Relaxed crystal structures

ScCuZnAl (F-43m), relaxed in r2SCAN:
{"group": "F-43m", "cell": {"a": 6.248}, "sites": [["Sc", "4a", 0, 0, 0], ["Al", "4b", 0.5, 0.5, 0.5], ["Cu", "4c", 0.25, 0.25, 0.25], ["Zn", "4d", 0.75, 0.75, 0.75]]}

ScCuZnGa (F-43m), relaxed in r2SCAN:
{"group": "F-43m", "cell": {"a": 6.228}, "sites": [["Sc", "4a", 0, 0, 0], ["Ga", "4b", 0.5, 0.5, 0.5], ["Cu", "4c", 0.25, 0.25, 0.25], ["Zn", "4d", 0.75, 0.75, 0.75]]}

LuCuZnAl (F-43m), relaxed in r2SCAN:
{"group": "F-43m", "cell": {"a": 6.386}, "sites": [["Lu", "4a", 0, 0, 0], ["Al", "4b", 0.5, 0.5, 0.5], ["Cu", "4c", 0.25, 0.25, 0.25], ["Zn", "4d", 0.75, 0.75, 0.75]]}

ZrNiCuSn (F-43m), relaxed in r2SCAN:
{"group": "F-43m", "cell": {"a": 6.328}, "sites": [["Zr", "4a", 0, 0, 0], ["Sn", "4b", 0.5, 0.5, 0.5], ["Ni", "4c", 0.25, 0.25, 0.25], ["Cu", "4d", 0.75, 0.75, 0.75]]}

ZrNiCuSn (F-43m), relaxed in PBE:
{"group": "F-43m", "cell": {"a": 6.38}, "sites": [["Zr", "4a", 0, 0, 0], ["Sn", "4b", 0.5, 0.5, 0.5], ["Ni", "4c", 0.25, 0.25, 0.25], ["Cu", "4d", 0.75, 0.75, 0.75]]}

PdCuSn2 (P-3m1), relaxed in r2SCAN:
{"group": "P-3m1", "cell": {"a": 4.096, "c": 5.32}, "sites": [["Pd", "1a", 0, 0, 0], ["Cu", "1b", 0, 0, 0.5], ["Sn", "2d", "1/3", "2/3", 0.2578]]}

IrCuSnSb (P3m1), relaxed in r2SCAN:
{"group": "P3m1", "cell": {"a": 4.131, "c": 5.238}, "sites": [["Ir", "1a", 0, 0, 0], ["Cu", "1a", 0, 0, 0.4999], ["Sn", "1b", "1/3", "2/3", 0.2369], ["Sb", "1c", "2/3", "1/3", 0.7628]]}
